Relaxed structures: InAs/In0.1875Al0.1875Ga0.625As0.25Sb0.75 on InP(001)

Each layer is strained to the substrate's lattice, and an alloy is one quasirandom cell.

Bulk In0.1875Al0.1875Ga0.625As0.25Sb0.75, strained in its (001) plane (3 Al, 4 As, 10 Ga, 3 In and 12 Sb atoms), relaxed in r2SCAN+rVV10:
32
Lattice="8.3226 0 0 0 8.3226 0 0 0 12.522" pbc="T T T"
Al 0.013 4.17 0.605
Ga 0.025 8.316 0.605
In 4.164 4.174 0.82
Ga 4.138 8.297 0.779
Sb 2.033 8.303 2.282
Sb 6.287 8.306 2.255
Sb 1.941 4.186 2.408
Sb 6.397 4.194 2.392
Ga 2.054 2.038 3.867
Al 6.258 2.055 3.877
Ga 1.967 6.294 3.952
Ga 6.355 6.289 3.957
Sb 0.012 2.005 5.45
Sb 4.138 2.027 5.442
As 0.012 6.321 5.428
Sb 4.149 6.298 5.433
Ga 0.006 8.222 6.946
In 0.077 4.258 7.048
Ga 4.155 8.316 7.083
In 4.052 4.167 7.206
Sb 2.017 8.298 8.597
Sb 6.307 8.308 8.588
As 2.001 4.17 8.823
Sb 6.289 4.172 8.807
Ga 1.959 2.108 10.178
Ga 1.97 6.203 10.195
Al 6.39 2.019 10.272
Ga 6.358 6.303 10.269
Sb 4.144 1.994 11.663
As 0.033 2.075 11.746
As 0.023 6.25 11.728
Sb 4.146 6.317 11.65

A superlattice of the two layers (5 Al, 29 As, 15 Ga, 28 In and 19 Sb atoms), relaxed in r2SCAN:
96
Lattice="8.3226 0 0 0 8.3226 0 0 0 37.7131" pbc="T T T"
In 8.318 4.246 0.726
In 4.161 4.171 0.784
In 0.002 8.236 0.782
In 4.159 8.313 0.789
As 2.062 4.185 2.33
As 6.256 4.181 2.335
As 2.078 8.303 2.355
As 6.244 8.305 2.353
In 2.063 2.089 3.897
In 6.259 2.087 3.901
In 2.087 6.236 3.943
In 6.233 6.238 3.941
As 0.001 2.083 5.496
As 4.16 2.084 5.463
As 4.161 6.24 5.515
As 8.321 6.242 5.506
In 0 0.003 7.075
In 4.161 0.015 7.063
In 4.161 4.147 7.065
In 0 4.161 7.076
As 2.085 0.004 8.646
As 6.238 0.004 8.646
As 2.086 4.159 8.642
As 6.237 4.159 8.643
In 2.087 2.084 10.22
In 6.238 2.084 10.221
In 2.088 6.24 10.217
In 6.237 6.24 10.217
As 0.001 2.095 11.783
As 4.162 2.085 11.803
As 0.001 6.23 11.786
As 4.162 6.24 11.803
In 0.002 0.005 13.332
In 4.163 0.002 13.375
In 0.003 4.159 13.381
In 4.161 4.162 13.386
As 2.061 0.01 14.923
As 6.265 0.009 14.923
As 2.08 4.156 14.968
As 6.245 4.156 14.962
In 2.072 2.062 16.535
In 6.255 2.065 16.528
In 2.056 6.265 16.505
In 6.272 6.261 16.503
As 4.165 6.331 18.034
As 4.167 1.989 18.099
As 8.321 2.086 18.15
As 0.002 6.243 18.138
Ga 8.315 0 19.499
Al 0.006 4.169 19.497
In 4.163 4.192 19.539
Ga 4.17 8.288 19.492
Sb 2.08 8.297 21.061
Sb 6.243 8.305 21.094
Sb 1.985 4.188 21.215
Sb 6.348 4.2 21.208
Ga 2.087 2.028 22.655
Al 6.23 2.064 22.693
Ga 1.994 6.3 22.752
Ga 6.335 6.285 22.778
Sb 0.021 1.999 24.217
As 0.019 6.318 24.214
Sb 4.134 2.028 24.273
Sb 4.147 6.297 24.264
Ga 0.01 8.222 25.73
In 0.072 4.246 25.83
Ga 4.157 8.317 25.901
In 4.045 4.168 26.029
Sb 2.012 8.301 27.394
Sb 6.316 8.309 27.384
As 1.985 4.171 27.623
Sb 6.294 4.17 27.61
Ga 1.959 2.107 28.973
Ga 1.966 6.207 28.989
Al 6.389 2.014 29.072
Ga 6.36 6.307 29.066
Sb 4.142 6.319 30.446
Sb 4.141 1.984 30.464
As 0.035 2.066 30.533
As 0.025 6.256 30.517
Al 0.013 4.167 31.889
Ga 0.035 8.315 31.925
In 4.17 4.172 32.133
Ga 4.123 8.29 32.113
Sb 2.019 8.299 33.635
Sb 6.296 8.3 33.561
Sb 1.929 4.189 33.691
Sb 6.416 4.191 33.681
Ga 2.031 2.07 35.185
Al 6.275 2.054 35.165
Ga 1.94 6.259 35.284
Ga 6.382 6.28 35.252
Sb 4.152 2.078 36.693
Sb 4.168 6.246 36.679
Sb 8.315 2.05 36.779
As 8.314 6.268 36.772
